Relaxed structures from a DFT study of randomly placed interstitial O atoms in PtSi (Pnma); 12.0 per 100 lattice sites

They can include metastable forms, forms that only their symmetry keeps from distorting, and reference structures, such as a clean host or a free molecule. Many lattices were held, and may come from another functional. Learned potentials proposed many of the starting structures, and made any amorphous part.

A periodic cell (24 O, 100 Pt and 100 Si atoms), relaxed in PBEsol with the lattice free:
224
Lattice="5.6624 3.767 -12.7303 11.1483 7.2928 6.2035 5.6748 -14.8067 0.0856" pbc="T T T"
Si 6.838 2.635 -11.714
Pt 11.305 -10.095 -11.043
Pt 8.509 -2.712 -11.045
Si 9.966 -0.815 -10.487
Pt 8.42 1.087 -10.468
Pt 8.343 4.024 -10.484
Si 9.968 -4.58 -10.307
Si 10.13 -8.273 -9.965
Si 15.96 -7.834 -9.818
Si 12.177 -6.04 -9.689
Si 4.768 2.713 -9.702
Si 12.258 -2.562 -9.51
O 11.275 -1.186 -9.486
Si 12.465 5.174 -9.447
O 11.414 -7.437 -9.148
Si 6.797 -2.883 -9.099
Si 13.256 1.126 -8.954
Pt 14.036 -4.6 -8.836
Si 6.632 0.697 -8.812
Si 10.784 2.724 -8.845
Pt 14.186 -1.225 -8.747
O 11.63 1.278 -8.669
Si 6.782 4.461 -8.719
Pt 8.346 -1.171 -8.451
Pt 8.583 -5.145 -8.275
Pt 11.246 -4.243 -8.161
Pt 8.561 2.233 -8.206
Pt 14.309 -8.738 -8.08
Pt 8.61 -8.59 -8.051
Pt 17.039 -4.212 -7.798
Pt 16.881 -0.866 -7.842
Pt 11.258 7.149 -7.702
Pt 5.774 -1.125 -7.459
Si 15.013 5.069 -7.524
Si 14.834 9.014 -7.55
Pt 5.87 2.585 -7.368
Pt 10.87 -1.368 -7.316
Pt 14.174 2.711 -7.322
Pt 11.781 4.306 -7.317
Pt 11.392 -8.705 -7.152
O 13.758 -5.753 -7.168
Si 15.023 -2.938 -7.194
Si 9.294 -3.086 -7.076
Si 15.002 0.493 -7.137
Si 9.421 0.48 -6.875
Si 9.584 -6.78 -6.843
Si 9.646 -10.272 -6.67
Si 4.063 0.813 -6.685
Si 14.936 -6.825 -6.594
Si 12.999 -1.53 -6.49
O 8.851 3.265 -6.474
Si 9.646 4.772 -6.504
Si 12.584 -4.909 -6.165
O 19.821 -5.319 -6.052
Si 18.605 2.728 -6.075
Si 7.547 -4.867 -5.969
O 19.529 -2.723 -6.02
Si 18.556 -1.137 -6.012
O 13.932 -0.22 -6.01
Si 7.479 -8.359 -5.882
Si 7.505 -0.962 -5.85
Si 13.127 -8.252 -5.662
Si 18.571 -4.253 -5.653
Si 12.317 2.518 -5.739
Pt 16.469 5.581 -5.71
Si 7.862 -12.047 -5.493
Pt 16.699 -5.771 -5.458
Pt 16.445 1.691 -5.549
Si 7.476 2.787 -5.54
Pt 13.831 4.767 -5.395
Si 12.21 6.84 -5.417
Pt 5.716 -6.555 -5.251
Pt 16.574 -2.452 -5.299
Pt 11.236 -6.659 -5.088
Pt 5.651 -2.872 -5.084
Pt 5.735 0.601 -5.075
Pt 11.014 0.57 -5.14
Pt 11.092 -2.74 -4.992
Pt 13.785 -3.181 -4.918
Pt 11.359 -10.488 -4.847
Pt 8.384 -2.922 -4.786
Pt 19.726 0.639 -4.741
Pt 16.652 8.109 -4.661
Pt 8.476 -6.575 -4.513
Pt 11.241 4.599 -4.471
Pt 8.53 -9.989 -4.45
Pt 8.484 5.01 -4.368
Pt 13.967 -6.272 -4.341
Pt 2.988 0.904 -4.275
Pt 8.37 1.002 -4.269
Pt 13.817 1.22 -4.287
Si 15.777 -0.439 -4.245
Si 15.307 3.234 -4.167
Si 14.811 6.602 -4.134
Pt 13.406 8.518 -4.004
Si 4.7 -4.77 -3.913
Si 10.298 -4.71 -3.925
O 16.559 4.373 -3.877
Si 15.591 -4.491 -3.825
Pt 19.819 -3.259 -3.719
Si 4.627 -1.088 -3.735
Si 9.82 -1.08 -3.657
Si 10.336 2.454 -3.652
Si 10.335 -8.448 -3.638
Si 4.656 2.568 -3.646
Si 17.792 1.454 -3.474
Si 17.648 -2.673 -3.084
O 17.019 -0.001 -3.146
Si 10.222 6.151 -3.014
Si 6.694 -9.943 -2.874
Si 6.712 -6.467 -2.896
Si 12.278 -2.787 -2.892
Si 12.066 0.253 -2.925
Si 13.153 4.513 -2.946
O 16.378 -7.074 -2.785
Si 6.735 -2.918 -2.836
Si 6.586 0.591 -2.751
Si 12.373 -10.195 -2.658
Si 12.266 -6.592 -2.722
O 16.826 -4.119 -2.706
Pt 14.215 -0.835 -2.526
O 11.364 1.739 -2.482
Pt 8.459 -4.554 -2.446
O 5.543 1.845 -2.358
Si 7.097 -13.721 -2.288
O 5.62 -11.13 -2.297
Pt 8.504 -11.613 -2.141
Si 12.207 7.919 -2.106
Pt 13.77 -8.478 -1.971
Pt 8.451 -8.289 -2.022
Pt 13.876 -4.467 -2.016
Pt 2.926 -1.008 -2.016
Pt 14.346 2.678 -2.002
Pt 8.526 2.968 -2.037
Pt 14.238 6.414 -1.815
Pt 5.642 -8.166 -1.624
Pt 19.95 -4.893 -1.554
Pt 5.647 -4.784 -1.567
Pt 11.181 -4.808 -1.603
Pt 8.331 -0.568 -1.627
Pt 10.987 -1.371 -1.466
Pt 5.638 -1.218 -1.45
Pt 17.075 2.682 -1.422
Pt 11.155 -8.381 -1.276
Pt 16.911 -1.201 -1.317
Pt 11.733 5.541 -1.256
Si 9.622 -6.448 -0.966
Pt 5.663 3.521 -0.992
Si 3.778 -3.011 -0.864
Pt 17.281 -5.01 -0.764
Si 9.17 -2.906 -0.803
Si 15.144 -2.747 -0.843
Si 15.25 0.753 -0.837
Si 3.775 -6.537 -0.678
Si 15.201 4.443 -0.704
Pt 11.043 2.878 -0.616
Si 9.54 4.729 -0.642
Pt 6.325 -12.193 -0.478
Si 9.351 -10.065 -0.475
O 13.937 -1.603 -0.469
O 14.693 -7.362 -0.419
Si 15.151 -5.743 -0.325
Si 9.364 1.142 -0.323
O 3.666 1.75 -0.169
O 8.449 -5.806 0.043
Si 3.767 0.073 -0.048
Si 13.202 2.504 0.207
Si 7.419 -8.464 0.289
Si 12.906 -4.574 0.262
O 2.571 -3.438 0.298
Si 7.579 3.203 0.277
Si 7.048 -4.875 0.367
Si 7.326 -1.306 0.434
Si 13.326 -7.983 0.512
Si 12.6 -1.467 0.53
Si 13.194 6.343 0.569
Pt 11.02 -3.248 0.721
Pt 5.508 -3.058 0.698
Pt 5.546 -9.771 0.845
Pt 11.416 0.466 0.83
O 8.204 1.741 0.782
Pt 5.642 -6.787 0.862
Si 8.064 -12.585 1.004
Pt 11.375 -6.586 0.985
Pt 16.708 -2.779 1.041
Pt 11.38 -9.859 1.413
Pt 11.286 4.932 1.386
Pt 8.298 -3.24 1.529
Pt 5.337 -0.503 1.594
Pt 14.112 0.758 1.647
Pt 8.482 4.93 1.623
Pt 17.063 -6.153 1.69
Pt 14.043 4.309 1.694
Pt 8.549 -10.405 1.796
Pt 8.485 -6.884 1.822
Pt 14.064 -5.911 1.867
Pt 13.787 -2.982 2.063
O 5.608 1.958 2.197
Si 10.211 -4.84 2.324
Si 15.657 -1.068 2.391
Si 15.775 -4.387 2.639
Pt 7.927 -0.574 2.593
O 11.017 2.064 2.581
Si 10.517 6.781 2.647
Si 10.361 -8.187 2.653
Si 10.254 -0.622 2.661
Si 10.174 3.44 2.881
O 10.821 -2.113 3.137
Si 12.241 1.077 3.207
Si 12.208 -6.318 3.425
Si 12.41 -9.791 3.641
Si 12.4 4.671 3.573
Pt 14.123 -7.89 3.808
Si 12.204 -2.786 3.782
Pt 14.039 2.472 3.959
Pt 8.241 3.112 4.138
Pt 13.953 -1.142 4.315
Pt 14.005 -4.783 4.429
Pt 11.274 -0.142 4.956
Pt 11.304 6.648 5.063
Pt 10.919 3.709 5.175
Si 15.407 -6.29 5.747
Si 14.821 -2.94 5.68
Si 12.888 2.4 6.153

A periodic cell (100 Pt and 100 Si atoms), relaxed in PBEsol with the lattice free:
200
Lattice="5.5645 3.6314 -11.7909 11.14 7.2654 5.9014 5.5782 -14.5442 0.0009" pbc="T T T"
Si 7.376 -0.986 -11.296
Pt 11.122 -9.873 -10.657
Pt 11.119 -6.239 -10.657
Pt 8.332 -2.862 -9.975
Pt 8.331 0.774 -9.975
Pt 8.329 4.408 -9.974
Si 10.167 -8.114 -9.337
Si 10.164 -4.479 -9.336
Si 10.162 -0.844 -9.337
Si 4.591 2.796 -9.338
Si 10.162 2.791 -9.336
Si 10.16 6.427 -9.336
Si 12.12 -9.932 -8.347
Si 12.117 -6.297 -8.347
Si 6.544 -2.658 -8.349
Si 12.115 -2.662 -8.346
Si 6.543 0.977 -8.348
Si 12.113 0.973 -8.346
Si 12.111 4.608 -8.345
Pt 8.379 -8.311 -7.71
Pt 13.95 -8.314 -7.708
Pt 8.377 -4.676 -7.71
Pt 13.948 -4.678 -7.707
Pt 8.375 -1.04 -7.709
Pt 13.945 -1.043 -7.707
Pt 8.374 2.595 -7.709
Pt 13.944 2.592 -7.707
Pt 13.942 6.228 -7.707
Pt 11.165 -8.061 -7.026
Pt 11.162 -4.426 -7.025
Pt 16.734 -4.428 -7.023
Pt 5.59 -0.787 -7.027
Pt 11.16 -0.791 -7.025
Pt 16.731 -0.793 -7.023
Pt 5.589 2.849 -7.026
Pt 11.159 2.845 -7.024
Pt 16.73 2.843 -7.023
Pt 11.158 6.481 -7.024
Si 9.336 -10.072 -6.388
Si 9.334 -6.437 -6.388
Si 14.905 -6.439 -6.386
Si 9.331 -2.802 -6.388
Si 14.903 -2.804 -6.385
Si 20.474 -2.807 -6.384
Si 3.76 0.837 -6.39
Si 9.33 0.833 -6.387
Si 14.901 0.831 -6.386
Si 9.329 4.469 -6.387
Si 14.899 4.467 -6.385
Si 14.898 8.102 -6.385
Si 7.382 -8.257 -5.399
Si 12.953 -8.259 -5.397
Si 7.379 -4.622 -5.399
Si 12.95 -4.624 -5.397
Si 18.521 -4.626 -5.395
Si 7.377 -0.986 -5.399
Si 12.948 -0.989 -5.396
Si 18.52 -0.992 -5.395
Si 7.377 2.649 -5.398
Si 12.947 2.647 -5.396
Si 18.517 2.644 -5.394
Si 12.945 6.282 -5.396
Pt 11.123 -9.874 -4.76
Pt 5.55 -6.235 -4.762
Pt 11.121 -6.239 -4.76
Pt 16.692 -6.241 -4.758
Pt 5.548 -2.6 -4.762
Pt 11.119 -2.604 -4.76
Pt 16.69 -2.606 -4.758
Pt 5.547 1.036 -4.762
Pt 11.117 1.032 -4.76
Pt 16.688 1.03 -4.758
Pt 11.116 4.668 -4.759
Pt 16.686 4.666 -4.758
Pt 16.685 8.302 -4.757
Pt 8.339 -10.132 -4.078
Pt 8.336 -6.497 -4.078
Pt 13.907 -6.5 -4.077
Pt 8.334 -2.862 -4.078
Pt 13.906 -2.865 -4.076
Pt 19.477 -2.867 -4.074
Pt 2.762 0.777 -4.08
Pt 8.333 0.773 -4.078
Pt 13.903 0.771 -4.076
Pt 19.474 0.768 -4.074
Pt 8.332 4.409 -4.078
Pt 13.902 4.406 -4.076
Pt 13.9 8.042 -4.076
Si 10.169 -8.114 -3.44
Si 4.596 -4.476 -3.442
Si 10.167 -4.479 -3.44
Si 15.738 -4.481 -3.438
Si 4.595 -0.84 -3.442
Si 10.165 -0.844 -3.44
Si 15.736 -0.846 -3.438
Si 4.593 2.795 -3.441
Si 10.164 2.792 -3.44
Si 15.734 2.79 -3.438
Si 10.162 6.428 -3.44
Si 15.732 6.425 -3.438
Si 6.55 -9.928 -2.453
Si 6.547 -6.294 -2.452
Si 12.119 -6.297 -2.45
Si 6.547 -2.659 -2.452
Si 6.545 0.977 -2.452
Si 12.122 -9.932 -2.45
Si 17.69 -6.299 -2.449
Si 12.117 -2.662 -2.449
Si 17.688 -2.663 -2.448
Si 12.115 0.974 -2.449
Si 17.686 0.972 -2.448
Si 12.114 4.61 -2.449
Pt 8.383 -11.946 -1.813
Pt 8.381 -8.31 -1.813
Pt 13.952 -8.313 -1.812
Pt 8.379 -4.675 -1.813
Pt 13.95 -4.678 -1.811
Pt 19.521 -4.681 -1.808
Pt 2.807 -1.037 -1.815
Pt 8.377 -1.04 -1.813
Pt 13.948 -1.043 -1.811
Pt 8.376 2.596 -1.812
Pt 13.946 2.593 -1.81
Pt 13.945 6.228 -1.81
Pt 5.598 -11.692 -1.132
Pt 5.595 -8.057 -1.131
Pt 11.167 -8.061 -1.129
Pt 5.594 -4.422 -1.131
Pt 11.165 -4.425 -1.129
Pt 16.736 -4.427 -1.127
Pt 5.592 -0.787 -1.13
Pt 11.163 -0.79 -1.128
Pt 16.734 -0.792 -1.126
Pt 5.591 2.848 -1.13
Pt 11.161 2.846 -1.128
Pt 16.731 2.843 -1.126
Pt 11.16 6.482 -1.128
Si 9.339 -10.072 -0.492
Si 3.765 -6.434 -0.493
Si 9.336 -6.437 -0.491
Si 14.907 -6.439 -0.49
Si 3.763 -2.798 -0.493
Si 9.334 -2.801 -0.491
Si 14.905 -2.804 -0.489
Si 3.762 0.837 -0.493
Si 9.332 0.834 -0.491
Si 14.903 0.832 -0.489
Si 9.331 4.47 -0.491
Si 14.901 4.467 -0.489
Si 7.386 -11.891 0.497
Si 7.384 -8.256 0.497
Si 12.955 -8.258 0.499
Si 7.382 -4.621 0.498
Si 12.952 -4.623 0.499
Si 18.524 -4.626 0.502
Si 1.809 -0.982 0.496
Si 7.38 -0.985 0.498
Si 12.951 -0.988 0.5
Si 12.949 2.647 0.5
Si 7.379 2.65 0.498
Si 12.947 6.283 0.5
Pt 11.126 -9.873 1.136
Pt 5.552 -6.235 1.134
Pt 11.123 -6.238 1.136
Pt 16.695 -6.24 1.138
Pt 5.551 -2.6 1.135
Pt 11.121 -2.603 1.136
Pt 16.692 -2.605 1.138
Pt 5.549 1.035 1.135
Pt 11.119 1.034 1.137
Pt 11.118 4.669 1.137
Pt 8.341 -10.131 1.818
Pt 8.339 -6.496 1.818
Pt 13.91 -6.499 1.82
Pt 8.337 -2.861 1.818
Pt 13.908 -2.864 1.82
Pt 8.335 0.775 1.819
Pt 13.905 0.772 1.821
Pt 8.333 4.41 1.819
Pt 13.904 4.407 1.821
Si 10.171 -8.113 2.457
Si 10.169 -4.479 2.456
Si 15.74 -4.48 2.458
Si 10.168 -0.842 2.457
Si 15.737 -0.846 2.459
Si 10.166 2.794 2.457
Si 10.164 6.43 2.457
Si 12.124 -9.931 3.447
Si 12.121 -6.296 3.446
Si 17.693 -6.298 3.448
Si 12.119 -2.661 3.447
Si 12.117 0.975 3.447
Si 12.116 4.611 3.447
Pt 13.954 -8.312 4.085
Pt 13.952 -4.677 4.085
Pt 13.95 -1.042 4.086
Pt 13.948 2.593 4.086
Pt 11.163 2.847 4.769
Pt 11.162 6.483 4.769
Si 14.907 -2.804 5.407
